Relaxed structures from a DFT study of atomic N adsorbed on Ru/Si-terminated CsCl-type RuSi(110)

They can include metastable forms and reference structures, such as a clean host or a free molecule. Learned potentials proposed many of the starting structures, and made any amorphous part.

A slab (NRu32Si32), relaxed in rev-vdW-DF2 with the first 32 atoms held:
65
Lattice="10.1525 0 0 -3.3842 9.5719 0 0 0 20" pbc="T T F"
Ru 0.846 1.196 6
Si 3.384 1.196 6
Ru 5.922 1.196 6
Si 8.46 1.196 6
Si 0 3.59 6
Ru 2.538 3.59 6
Si 5.076 3.59 6
Ru 7.614 3.59 6
Ru -0.846 5.982 6
Si 1.692 5.982 6
Ru 4.23 5.982 6
Si 6.768 5.982 6
Si -1.692 8.375 6
Ru 0.846 8.375 6
Si 3.384 8.375 6
Ru 5.922 8.375 6
Si 0 0 8.072
Ru 2.538 0 8.072
Si 5.076 0 8.072
Ru 7.614 0 8.072
Ru -0.846 2.393 8.072
Si 1.692 2.393 8.072
Ru 4.23 2.393 8.072
Si 6.768 2.393 8.072
Si -1.692 4.786 8.072
Ru 0.846 4.786 8.072
Si 3.384 4.786 8.072
Ru 5.922 4.786 8.072
Ru -2.538 7.179 8.072
Si 0 7.179 8.072
Ru 2.538 7.179 8.072
Si 5.076 7.179 8.072
Ru 0.846 1.197 10.097
Ru 5.922 1.197 10.095
Ru 2.534 3.584 10.107
Ru 7.592 3.606 10.07
Ru -0.846 5.983 10.095
Ru 4.23 5.982 10.083
Ru 0.869 8.36 10.07
Ru 5.927 8.381 10.107
Si 3.41 1.207 10.173
Si 8.434 1.187 10.173
Si 0.001 3.618 10.173
Si 5.076 3.595 10.172
Si 1.697 5.984 10.172
Si 6.763 5.981 10.172
Si -1.693 8.348 10.173
Si 3.385 8.37 10.172
Ru 4.243 2.403 12.136
Ru 9.205 2.465 12.083
Ru 0.851 4.801 12.136
Ru 5.91 4.795 12.124
Ru 2.551 7.17 12.124
Ru 7.61 7.163 12.136
Ru -0.744 9.501 12.083
Ru 4.217 9.563 12.136
Si 6.783 2.414 12.263
Si 3.418 4.833 12.299
Si 8.446 4.766 12.264
Si 5.043 7.132 12.298
Si 0.015 7.199 12.263
Si 1.678 9.551 12.264
N 0.846 1.196 12.352
Si 1.869 2.644 12.419
Si 6.59 9.32 12.419

A slab (NRu32Si32), relaxed in rev-vdW-DF2 with the first 32 atoms held:
65
Lattice="10.1525 0 0 -3.3842 9.5719 0 0 0 20" pbc="T T F"
Ru 0.846 1.196 6
Si 3.384 1.196 6
Ru 5.922 1.196 6
Si 8.46 1.196 6
Si 0 3.59 6
Ru 2.538 3.59 6
Si 5.076 3.59 6
Ru 7.614 3.59 6
Ru -0.846 5.982 6
Si 1.692 5.982 6
Ru 4.23 5.982 6
Si 6.768 5.982 6
Si -1.692 8.375 6
Ru 0.846 8.375 6
Si 3.384 8.375 6
Ru 5.922 8.375 6
Si 0 0 8.072
Ru 2.538 0 8.072
Si 5.076 0 8.072
Ru 7.614 0 8.072
Ru -0.846 2.393 8.072
Si 1.692 2.393 8.072
Ru 4.23 2.393 8.072
Si 6.768 2.393 8.072
Si -1.692 4.786 8.072
Ru 0.846 4.786 8.072
Si 3.384 4.786 8.072
Ru 5.922 4.786 8.072
Ru -2.538 7.179 8.072
Si 0 7.179 8.072
Ru 2.538 7.179 8.072
Si 5.076 7.179 8.072
Ru 0.847 1.186 10.084
Ru 5.904 1.207 10.073
Ru 2.548 3.591 10.084
Ru 7.617 3.591 10.103
Ru -0.847 5.979 10.103
Ru 4.244 5.986 10.148
Si 6.769 5.981 10.14
Ru 0.83 8.388 10.073
Ru 5.923 8.36 10.148
Si 3.382 1.198 10.18
Si 8.459 1.205 10.161
Si 0.025 3.571 10.18
Si 5.074 3.584 10.166
Si 1.683 5.98 10.161
Si -1.688 8.379 10.166
Si 3.354 8.396 10.173
Ru 7.572 0.087 12.115
Ru -0.818 2.35 12.127
Ru 4.246 2.413 12.121
Ru 0.895 4.772 12.127
Ru 2.441 7.189 12.115
Ru -0.861 9.55 12.121
Si 5.052 0.016 12.227
Si -1.563 4.694 12.179
Ru 6.019 4.753 12.166
Ru -2.477 7.098 12.166
Si 1.712 2.378 12.252
Si 3.416 4.811 12.257
Si 6.755 9.533 12.257
Si 6.798 2.425 12.358
Si -0.022 7.14 12.358
Si 4.773 7.392 12.365
N 6.043 6.495 13.116
